Relaxed crystal structures

In3C2 (P4/mmm), relaxed in r2SCAN:
{"group": "P4/mmm", "cell": {"a": 3.408, "c": 18.924}, "sites": [["In", "2g", 0, 0, 0.1861], ["In", "2g", 0, 0, 0.4211], ["In", "2h", 0.5, 0.5, 0.3072], ["C", "4l", 0.301, 0, 0]]}

In3C2 (Pmma), relaxed in r2SCAN:
{"group": "Pmma", "cell": {"a": 4.901, "b": 4.272, "c": 19.704}, "sites": [["In", "2e", 0.25, 0, 0.1933], ["In", "2f", 0.75, 0.5, 0.1938], ["In", "2e", 0.75, 0, 0.3178], ["In", "2f", 0.25, 0.5, 0.3176], ["In", "2e", 0.25, 0, 0.4385], ["In", "2f", 0.75, 0.5, 0.4386], ["C", "4k", 0.25, 0.3335, 0.0001], ["C", "4g", 0, 0.1665, 0]]}

In3C2 (P-3m1), relaxed in r2SCAN:
{"group": "P-3m1", "cell": {"a": 3.694, "c": 15.055}, "sites": [["In", "2c", 0, 0, 0.0944], ["C", "2d", "1/3", "2/3", 0.1728], ["In", "2d", "2/3", "1/3", 0.2494], ["C", "2d", "2/3", "1/3", 0.3968], ["In", "2d", "1/3", "2/3", 0.4209]]}

In4C3 (I-43d), relaxed in r2SCAN:
{"group": "I-43d", "cell": {"a": 8.132}, "sites": [["C", "12b", 0.875, 0, 0.25], ["In", "16c", 0.2868, 0.2868, 0.2868]]}

In3C2 (P4/mmm), relaxed in r2SCAN:
{"group": "P4/mmm", "cell": {"a": 3.65, "c": 9.065}, "sites": [["C", "2g", 0, 0, 0.0676], ["In", "2g", 0, 0, 0.2985], ["In", "1d", 0.5, 0.5, 0.5]]}

In3C2 (P21/m), relaxed in r2SCAN:
{"group": "P2_1/m", "cell": {"a": 4.267, "b": 4.898, "c": 75.676, "beta": 89.14}, "sites": [["C", "2e", 0.4943, 0.25, 0.0233], ["C", "2e", 0.8274, 0.25, 0.0233], ["C", "2e", 0.4943, 0.75, 0.0233], ["C", "2e", 0.8274, 0.75, 0.0233], ["C", "4f", 0.3274, 0, 0.0233], ["C", "4f", -0.0057, 0, 0.0233], ["C", "2e", 0.469, 0.25, 0.0699], ["C", "2e", 0.1359, 0.25, 0.0699], ["C", "2e", 0.4689, 0.75, 0.0699], ["C", "2e", 0.1358, 0.75, 0.0699], ["C", "4f", 0.6358, 0, 0.0699], ["C", "4f", -0.0311, 0, 0.0699], ["In", "2e", 0.104, 0.25, 0.1207], ["In", "2e", 0.604, 0.75, 0.1202], ["In", "2e", 0.0958, 0.75, 0.153], ["In", "2e", 0.5956, 0.25, 0.1535], ["In", "2e", 0.0875, 0.25, 0.1861], ["In", "2e", 0.5877, 0.75, 0.1851], ["In", "2e", 0.0802, 0.75, 0.218], ["In", "2e", 0.5798, 0.25, 0.2197], ["In", "2e", 0.0719, 0.25, 0.2529], ["In", "2e", 0.5725, 0.75, 0.2507], ["In", "2e", 0.0646, 0.75, 0.2836], ["In", "2e", 0.5638, 0.25, 0.2865], ["In", "2e", 0.0557, 0.25, 0.3195], ["In", "2e", 0.5564, 0.75, 0.3167], ["In", "2e", 0.0477, 0.75, 0.3495], ["In", "2e", 0.547, 0.25, 0.3525], ["In", "2e", 0.0374, 0.25, 0.386], ["In", "2e", 0.5381, 0.75, 0.3824], ["In", "2e", 0.028, 0.75, 0.4153], ["In", "2e", 0.5272, 0.25, 0.4193], ["In", "2e", 0.0163, 0.25, 0.4525], ["In", "2e", 0.517, 0.75, 0.4485], ["In", "2e", 0.0058, 0.75, 0.4816], ["In", "2e", 0.5052, 0.25, 0.4855]]}

In3C2 (P321), relaxed in r2SCAN:
{"group": "P321", "cell": {"a": 4.251, "c": 100.429}, "sites": [["C", "3e", 0.3333, 0, 0], ["C", "3e", 0.6667, 0, 0], ["C", "2c", 0, 0, 0.0351], ["C", "2d", "1/3", "2/3", 0.0351], ["C", "2d", "2/3", "1/3", 0.0351], ["C", "6g", 0.3333, 0, 0.0351], ["C", "6g", 0.3333, 0, 0.0701], ["C", "6g", 0.6667, 0, 0.0701], ["In", "1b", 0, 0, 0.5], ["In", "2d", "1/3", "2/3", 0.482], ["In", "2d", "2/3", "1/3", 0.464], ["In", "2c", 0, 0, 0.446], ["In", "2d", "1/3", "2/3", 0.428], ["In", "2d", "2/3", "1/3", 0.41], ["In", "2c", 0, 0, 0.392], ["In", "2d", "1/3", "2/3", 0.374], ["In", "2d", "2/3", "1/3", 0.3561], ["In", "2c", 0, 0, 0.3381], ["In", "2d", "1/3", "2/3", 0.3201], ["In", "2d", "2/3", "1/3", 0.3021], ["In", "2c", 0, 0, 0.284], ["In", "2d", "1/3", "2/3", 0.266], ["In", "2d", "2/3", "1/3", 0.2482], ["In", "2c", 0, 0, 0.2302], ["In", "2d", "1/3", "2/3", 0.212], ["In", "2d", "2/3", "1/3", 0.1942], ["In", "2c", 0, 0, 0.1765], ["In", "2d", "1/3", "2/3", 0.1583], ["In", "2d", "2/3", "1/3", 0.1404], ["In", "2c", 0, 0, 0.1235], ["In", "2d", "1/3", "2/3", 0.1059]]}

In3C2 (Pmmm), relaxed in r2SCAN:
{"group": "Pmmm", "cell": {"a": 4.286, "b": 3.629, "c": 31.509}, "sites": [["C", "2i", 0.1663, 0, 0], ["C", "4w", 0.3322, 0, 0.0391], ["C", "4w", 0.1587, 0, 0.0776], ["In", "2s", 0.5, 0, 0.1304], ["In", "2r", 0, 0.5, 0.1794], ["In", "2s", 0.5, 0, 0.234], ["In", "2r", 0, 0.5, 0.2845], ["In", "2s", 0.5, 0, 0.3391], ["In", "2r", 0, 0.5, 0.3928], ["In", "2s", 0.5, 0, 0.4472], ["In", "1g", 0, 0.5, 0.5]]}

In3C2 (Pmmm), relaxed in r2SCAN:
{"group": "Pmmm", "cell": {"a": 4.269, "b": 3.62, "c": 69.701}, "sites": [["C", "2i", 0.1666, 0, 0], ["C", "4w", 0.3332, 0, 0.0176], ["C", "4w", 0.1663, 0, 0.0352], ["C", "4w", 0.3334, 0, 0.0529], ["C", "4w", 0.1684, 0, 0.0705], ["C", "4w", 0.3411, 0, 0.0879], ["In", "2q", 0, 0, 0.1118], ["In", "2t", 0.5, 0.5, 0.1339], ["In", "2q", 0, 0, 0.1587], ["In", "2t", 0.5, 0.5, 0.1818], ["In", "2q", 0, 0, 0.2067], ["In", "2t", 0.5, 0.5, 0.2313], ["In", "2q", 0, 0, 0.2562], ["In", "2t", 0.5, 0.5, 0.2804], ["In", "2q", 0, 0, 0.3047], ["In", "2t", 0.5, 0.5, 0.3291], ["In", "2q", 0, 0, 0.3535], ["In", "2t", 0.5, 0.5, 0.378], ["In", "2q", 0, 0, 0.4024], ["In", "2t", 0.5, 0.5, 0.4267], ["In", "2q", 0, 0, 0.4512], ["In", "2t", 0.5, 0.5, 0.4755], ["In", "1c", 0, 0, 0.5]]}

In3C2 (P-1), relaxed in r2SCAN:
{"group": "P-1", "cell": {"a": 4.244, "b": 4.881, "c": 78.994, "alpha": 91.36, "beta": 92.13, "gamma": 90.03}, "sites": [["C", "2i", 0.4326, 0.1342, 0.0223], ["C", "2i", 0.7657, 0.1341, 0.0223], ["C", "2i", 0.4326, 0.6342, 0.0223], ["C", "2i", 0.7657, 0.6341, 0.0223], ["C", "2i", 0.2657, -0.1159, 0.0223], ["C", "2i", 0.2657, 0.3841, 0.0223], ["C", "2i", -0.0674, -0.1158, 0.0223], ["C", "2i", -0.0674, 0.3842, 0.0223], ["C", "2i", 0.4645, 0.1526, 0.067], ["C", "2i", 0.1314, 0.1526, 0.067], ["C", "2i", 0.4645, 0.6526, 0.067], ["C", "2i", 0.1314, 0.6526, 0.067], ["C", "2i", 0.6314, -0.0974, 0.067], ["C", "2i", 0.6313, 0.4026, 0.067], ["C", "2i", -0.0354, -0.0974, 0.067], ["C", "2i", -0.0355, 0.4026, 0.067], ["In", "2i", 0.0971, 0.5232, 0.1155], ["In", "2i", 0.5972, 1.0232, 0.1155], ["In", "2i", 0.1189, 1.0351, 0.1465], ["In", "2i", 0.6189, 0.5351, 0.1465], ["In", "2i", 0.393, 0.2988, 0.1801], ["In", "2i", 0.8929, 0.7988, 0.1801], ["In", "2i", 0.1539, 0.5524, 0.214], ["In", "2i", 0.6539, 0.0524, 0.214], ["In", "2i", -0.0541, 0.295, 0.249], ["In", "2i", 0.4459, 0.795, 0.249], ["In", "2i", -0.0503, 0.7198, 0.2812], ["In", "2i", 0.4497, 0.2198, 0.2812], ["In", "2i", -0.044, 0.317, 0.3131], ["In", "2i", 0.456, 0.817, 0.3131], ["In", "2i", -0.2605, 0.5937, 0.3478], ["In", "2i", 0.2395, 0.0937, 0.3478], ["In", "2i", -0.0218, -0.1195, 0.3823], ["In", "2i", 0.4782, 0.3805, 0.3823], ["In", "2i", 0.3114, 0.6927, 0.4166], ["In", "2i", 0.8114, 0.1927, 0.4166], ["In", "2i", 0.2971, 0.3045, 0.4484], ["In", "2i", 0.7971, 0.8045, 0.4484], ["In", "2i", 0.1292, 0.6098, 0.4827], ["In", "2i", 0.6292, 0.1098, 0.4827]]}

In3C2 (P2/m), relaxed in r2SCAN:
{"group": "P2/m", "cell": {"a": 4.895, "b": 4.262, "c": 77.077, "beta": 81.74}, "sites": [["C", "4o", 0.0725, 0.3334, 0.0234], ["C", "4o", 0.5725, 0.3334, 0.0234], ["C", "4o", 0.3225, 0.1666, 0.0234], ["C", "4o", 0.8225, 0.1666, 0.0234], ["C", "4o", 0.2176, 0.3335, 0.0701], ["C", "4o", 0.7176, 0.3334, 0.0701], ["C", "4o", -0.0324, 0.1666, 0.0701], ["C", "4o", 0.4676, 0.1666, 0.0701], ["In", "2m", 0.857, 0, 0.1202], ["In", "2n", 0.3571, 0.5, 0.1201], ["In", "2m", 0.3009, 0, 0.1526], ["In", "2n", 0.8009, 0.5, 0.1527], ["In", "2m", 0.8246, 0, 0.1852], ["In", "2n", 0.3245, 0.5, 0.1852], ["In", "2m", 0.3329, 0, 0.2183], ["In", "2n", 0.8329, 0.5, 0.2183], ["In", "2m", 0.6829, 0, 0.2514], ["In", "2n", 0.1829, 0.5, 0.2514], ["In", "2m", 0.205, 0, 0.2851], ["In", "2n", 0.7051, 0.5, 0.2851], ["In", "2m", 0.5597, 0, 0.3181], ["In", "2n", 0.0597, 0.5, 0.3181], ["In", "2m", -0.0664, 0, 0.3507], ["In", "2n", 0.4336, 0.5, 0.3507], ["In", "2m", 0.4537, 0, 0.3843], ["In", "2n", 0.9537, 0.5, 0.3843], ["In", "2m", 0.8158, 0, 0.4172], ["In", "2n", 0.3158, 0.5, 0.4172], ["In", "2m", 0.3192, 0, 0.4504], ["In", "2n", 0.8192, 0.5, 0.4504], ["In", "2m", 0.8191, 0, 0.4836], ["In", "2n", 0.3191, 0.5, 0.4836]]}

In3C2 (P-1), relaxed in r2SCAN:
{"group": "P-1", "cell": {"a": 4.247, "b": 4.879, "c": 39.969, "alpha": 86.23, "beta": 87.02, "gamma": 90.15}, "sites": [["In", "2i", 0.0138, 0.308, 0.14], ["In", "2i", -0.0124, 0.721, 0.2029], ["In", "2i", 0.2634, 0.4529, 0.2704], ["In", "2i", 0.2335, 0.8803, 0.3316], ["In", "2i", 0.3965, 0.5504, 0.4011], ["In", "2i", 0.3665, 0.9165, 0.4652], ["In", "2i", 0.1334, 0.5835, 0.5348], ["In", "2i", 0.1035, 0.9496, 0.5989], ["In", "2i", 0.2665, 0.6197, 0.6684], ["In", "2i", 0.2366, 1.0471, 0.7296], ["In", "2i", 0.5124, 0.779, 0.7971], ["In", "2i", 0.4864, 0.192, 0.86], ["C", "2i", 0.1463, -0.0234, 0.0443], ["C", "2i", 0.1464, 0.4766, 0.0443], ["C", "2i", 0.0205, 0.2735, 0.9557], ["C", "2i", 0.0206, 0.7736, 0.9557], ["C", "2i", 0.4794, -0.0235, 0.0443], ["C", "2i", 0.4795, 0.4764, 0.0443], ["C", "2i", 0.3536, 0.2735, 0.9557], ["C", "2i", 0.3537, 0.7734, 0.9557]]}
